Relaxed structures: Cmcm Nb2B3(010) on C2/m In2Si2O7(010)

6 cells of Nb2B3(010) on 2 of In2Si2O7(010), with [20-1] along [101]; the film is strained by +0.6% and −2.1% in the plane and +0.5% along its normal. The learned potential PET-MAD placed the film on the substrate, for up to three pairs of terminations. DFT then relaxed up to 6 Å on each side of the interface, with the rest of the substrate held and the rest of the film rigid, and the same atoms of each slab alone.

The interface (72 B, 20 In, 48 Nb, 70 O and 20 Si atoms), relaxed in r2SCAN+rVV10:
230
Lattice="3.2356 6.4791 0 -6.1727 6.4791 0 0 0 53.76" pbc="T T F"
O 0.711 1.803 6.959
O -2.183 4.679 6.956
O -0.757 8.283 6.959
O -3.651 11.158 6.956
In -0.737 3.241 7.068
In -2.205 9.721 7.068
O -3.821 6.48 8.06
O 0.883 6.48 8.06
Si -3.026 5.078 8.307
Si 1.678 5.078 8.307
Si -4.616 7.881 8.307
Si 0.088 7.881 8.307
O -1.916 2.439 8.583
O 0.444 4.042 8.583
O -3.385 8.919 8.583
O -1.024 10.521 8.583
O 0.632 1.422 9.662
O -2.104 5.057 9.663
O -0.836 7.901 9.662
O -3.572 11.536 9.663
In -0.736 3.241 10.158
In -2.205 9.72 10.158
In -0.001 0.001 11.073
In -1.469 6.48 11.073
O -1.404 1.713 11.427
O -0.067 4.766 11.429
O -2.873 8.192 11.427
O -1.535 11.245 11.429
O -3.086 3.24 12.757
O 1.618 3.24 12.757
Si -3.831 4.668 12.757
Si 0.873 4.668 12.757
O -2.637 5.768 12.757
O 2.067 5.768 12.757
O -5.004 7.191 12.757
O -0.3 7.191 12.757
Si -3.81 8.29 12.757
Si 0.894 8.29 12.757
O -1.419 1.716 14.103
O -0.05 4.764 14.103
O -2.888 8.195 14.103
O -1.518 11.243 14.103
In 0 0 14.417
In -1.469 6.479 14.417
In -0.734 3.24 15.407
In -2.203 9.719 15.407
O 0.685 1.524 15.721
O -2.153 4.955 15.721
O -0.784 8.003 15.721
O -3.622 11.434 15.721
O -1.903 2.528 17.067
O 0.434 3.951 17.067
Si -3.075 5.051 17.067
Si 1.629 5.051 17.067
O -3.821 6.479 17.067
O 0.883 6.479 17.067
Si -4.566 7.908 17.067
Si 0.138 7.908 17.067
O -3.371 9.007 17.067
O -1.034 10.43 17.067
O 0.685 1.524 18.413
O -2.153 4.955 18.413
O -0.784 8.003 18.413
O -3.622 11.434 18.413
In -0.734 3.24 18.727
In -2.203 9.719 18.727
In 0 0 19.717
In -1.469 6.479 19.717
O -1.419 1.716 20.031
O -0.05 4.764 20.031
O -2.888 8.195 20.031
O -1.518 11.243 20.031
O -3.086 3.24 21.377
O 1.618 3.24 21.377
Si -3.831 4.668 21.377
Si 0.873 4.668 21.377
O -2.637 5.768 21.377
O 2.067 5.768 21.377
O -5.004 7.191 21.377
O -0.3 7.191 21.377
Si -3.81 8.29 21.377
Si 0.894 8.29 21.377
O -1.442 1.701 22.725
O -0.027 4.778 22.725
O -2.868 8.18 22.703
O -1.538 11.257 22.702
In -1.444 6.489 23.065
In 3.211 6.468 23.065
In -2.203 9.718 23.942
In -0.734 3.239 23.989
O 0.596 1.53 24.363
O -2.063 4.948 24.364
O -0.902 7.96 24.528
O -3.503 11.476 24.529
O -3.82 6.479 25.379
O -3.396 9.001 25.539
O -1.008 10.434 25.537
O -1.897 2.53 25.629
O 0.428 3.947 25.629
Si -3.083 5.081 25.622
O 0.884 6.477 25.582
Si -4.557 7.876 25.622
Si 1.603 5.063 25.777
Si 0.165 7.892 25.776
O -2.384 5.045 27.087
O -5.258 7.91 27.087
In -2.199 9.716 27.08
In -0.735 3.238 27.28
O 2.207 4.944 27.311
O -0.441 8.011 27.309
Nb -2.281 4.875 29.135
Nb -5.367 8.078 29.135
Nb 0.957 4.862 29.196
Nb 0.805 8.091 29.196
Nb -2.134 8.068 29.256
Nb -2.28 11.363 29.255
B -0.673 6.4 29.991
B -3.824 6.476 29.954
B 2.434 6.553 29.991
B -3.778 9.668 29.993
B -0.634 9.763 29.993
B -0.738 3.237 30.054
B -2.302 3.233 30.876
B 0.827 3.24 30.876
B -2.261 6.442 30.895
B -5.386 6.51 30.895
B 0.88 6.476 30.89
B -2.206 9.716 30.881
Nb -0.758 1.626 31.841
Nb -0.717 4.847 31.841
Nb -3.844 4.865 31.826
Nb 2.426 4.861 31.81
Nb -3.804 8.087 31.826
Nb -0.665 8.091 31.81
B -2.311 3.235 32.733
B 0.835 3.238 32.733
B -5.391 6.477 32.733
B -2.256 6.475 32.733
B 0.88 6.476 32.733
B -2.206 9.716 32.729
B -0.738 3.236 33.631
B -3.824 6.476 33.633
B -0.688 6.479 33.631
B 2.448 6.473 33.631
B -3.772 9.716 33.625
B -0.641 9.715 33.625
Nb 0.805 1.617 34.531
Nb -2.281 4.856 34.531
Nb 0.855 4.856 34.531
Nb -2.231 8.096 34.531
Nb 0.905 8.096 34.531
Nb -2.181 11.336 34.531
B -0.738 3.236 35.441
B -3.824 6.476 35.441
B -0.688 6.476 35.441
B 2.448 6.476 35.441
B -3.774 9.715 35.441
B -0.638 9.715 35.441
B -2.306 3.236 36.408
B 0.83 3.236 36.408
B -5.392 6.476 36.408
B -2.256 6.476 36.408
B 0.88 6.476 36.408
B -2.206 9.715 36.408
Nb -0.763 1.616 37.144
Nb -3.849 4.856 37.144
Nb -0.713 4.856 37.144
Nb 2.423 4.856 37.144
Nb -3.799 8.095 37.144
Nb -0.663 8.095 37.144
Nb -2.306 3.236 39.001
Nb 0.83 3.236 39.001
Nb -5.392 6.476 39.001
Nb -2.256 6.476 39.001
Nb 0.88 6.476 39.001
Nb -2.206 9.715 39.001
B -0.763 1.617 39.737
B -3.849 4.856 39.737
B -0.713 4.856 39.737
B 2.423 4.856 39.737
B -3.799 8.096 39.737
B -0.663 8.096 39.737
B 0.805 1.617 40.704
B -2.281 4.856 40.704
B 0.855 4.856 40.704
B -2.231 8.096 40.704
B 0.905 8.096 40.704
B -2.182 11.335 40.704
Nb -0.738 3.237 41.614
Nb -3.824 6.476 41.614
Nb -0.688 6.476 41.614
Nb 2.448 6.476 41.614
Nb -3.774 9.716 41.614
Nb -0.638 9.716 41.614
B 0.804 1.615 42.495
B -2.282 4.855 42.495
B 0.854 4.855 42.495
B -2.232 8.094 42.495
B 0.904 8.094 42.495
B -2.182 11.334 42.495
B -0.764 1.615 43.394
B -3.85 4.854 43.394
B -0.714 4.854 43.394
B 2.422 4.854 43.394
B -3.801 8.094 43.394
B -0.664 8.094 43.394
Nb -2.307 3.235 44.279
Nb 0.829 3.235 44.279
Nb -5.393 6.474 44.279
Nb -2.257 6.474 44.279
Nb 0.879 6.474 44.279
Nb -2.208 9.714 44.279
B -0.763 1.614 45.198
B -3.849 4.854 45.198
B -0.713 4.854 45.198
B 2.423 4.854 45.198
B -3.8 8.094 45.198
B -0.664 8.094 45.198
B 0.805 1.612 46.144
B -2.281 4.851 46.144
B 0.855 4.851 46.144
B -2.231 8.091 46.144
B 0.905 8.091 46.144
B -2.182 11.33 46.144
Nb -0.738 3.235 46.852
Nb -3.824 6.474 46.852
Nb -0.688 6.474 46.852
Nb 2.448 6.474 46.852
Nb -3.774 9.714 46.852
Nb -0.638 9.714 46.852

The strained slab of Cmcm Nb2B3(010) alone (72 B and 48 Nb atoms), relaxed in r2SCAN+rVV10:
120
Lattice="3.2356 6.4791 0 -6.1727 6.4791 0 0 0 30.72" pbc="T T F"
Nb 0.806 1.618 6.541
Nb -2.281 4.858 6.541
Nb 0.855 4.857 6.541
Nb -2.231 8.097 6.541
Nb 0.905 8.097 6.541
Nb -2.181 11.337 6.541
B -0.738 3.237 7.246
B -3.824 6.477 7.247
B -0.688 6.477 7.246
B 2.448 6.477 7.246
B -3.774 9.716 7.246
B -0.638 9.716 7.246
B -2.306 3.237 8.165
B 0.83 3.238 8.165
B -5.392 6.477 8.165
B -2.256 6.477 8.165
B 0.88 6.477 8.165
B -2.206 9.717 8.165
Nb -0.763 1.618 9.116
Nb -3.849 4.857 9.116
Nb -0.713 4.857 9.116
Nb 2.423 4.857 9.116
Nb -3.799 8.097 9.116
Nb -0.663 8.097 9.116
B -2.306 3.237 10.016
B 0.83 3.238 10.016
B -5.392 6.477 10.016
B -2.256 6.477 10.016
B 0.88 6.477 10.016
B -2.206 9.717 10.016
B -0.738 3.237 10.913
B -3.824 6.477 10.913
B -0.688 6.477 10.913
B 2.448 6.477 10.913
B -3.774 9.717 10.913
B -0.638 9.717 10.913
Nb 0.806 1.618 11.819
Nb -2.281 4.857 11.819
Nb 0.855 4.857 11.819
Nb -2.231 8.097 11.819
Nb 0.905 8.097 11.819
Nb -2.181 11.337 11.819
B -0.738 3.237 12.729
B -3.824 6.477 12.729
B -0.688 6.477 12.729
B 2.448 6.477 12.729
B -3.774 9.716 12.729
B -0.638 9.716 12.729
B -2.306 3.237 13.696
B 0.83 3.237 13.696
B -5.392 6.477 13.696
B -2.256 6.477 13.696
B 0.88 6.477 13.696
B -2.206 9.716 13.696
Nb -0.763 1.617 14.432
Nb -3.849 4.857 14.432
Nb -0.713 4.857 14.432
Nb 2.423 4.857 14.432
Nb -3.799 8.096 14.432
Nb -0.663 8.096 14.432
Nb -2.306 3.237 16.288
Nb 0.83 3.237 16.288
Nb -5.392 6.477 16.288
Nb -2.256 6.477 16.288
Nb 0.88 6.477 16.288
Nb -2.206 9.716 16.288
B -0.763 1.617 17.025
B -3.849 4.857 17.025
B -0.713 4.857 17.025
B 2.423 4.857 17.025
B -3.799 8.097 17.025
B -0.663 8.097 17.025
B 0.805 1.618 17.992
B -2.281 4.857 17.992
B 0.855 4.857 17.992
B -2.231 8.097 17.992
B 0.905 8.097 17.992
B -2.181 11.336 17.992
Nb -0.737 3.238 18.901
Nb -3.824 6.477 18.901
Nb -0.688 6.477 18.901
Nb 2.448 6.477 18.901
Nb -3.774 9.717 18.901
Nb -0.638 9.717 18.901
B 0.805 1.616 19.783
B -2.282 4.856 19.783
B 0.854 4.856 19.783
B -2.232 8.095 19.783
B 0.904 8.095 19.783
B -2.182 11.335 19.783
B -0.764 1.616 20.682
B -3.85 4.855 20.682
B -0.714 4.855 20.682
B 2.422 4.855 20.682
B -3.8 8.095 20.682
B -0.664 8.095 20.682
Nb -2.307 3.236 21.567
Nb 0.829 3.236 21.567
Nb -5.393 6.476 21.567
Nb -2.257 6.476 21.567
Nb 0.879 6.476 21.567
Nb -2.207 9.715 21.567
B -0.763 1.615 22.485
B -3.849 4.855 22.485
B -0.713 4.855 22.485
B 2.423 4.855 22.485
B -3.8 8.095 22.485
B -0.663 8.095 22.485
B 0.805 1.613 23.432
B -2.281 4.852 23.432
B 0.855 4.852 23.432
B -2.231 8.092 23.432
B 0.905 8.092 23.432
B -2.182 11.331 23.432
Nb -0.737 3.236 24.139
Nb -3.824 6.475 24.139
Nb -0.688 6.475 24.139
Nb 2.448 6.475 24.139
Nb -3.774 9.715 24.139
Nb -0.638 9.715 24.139
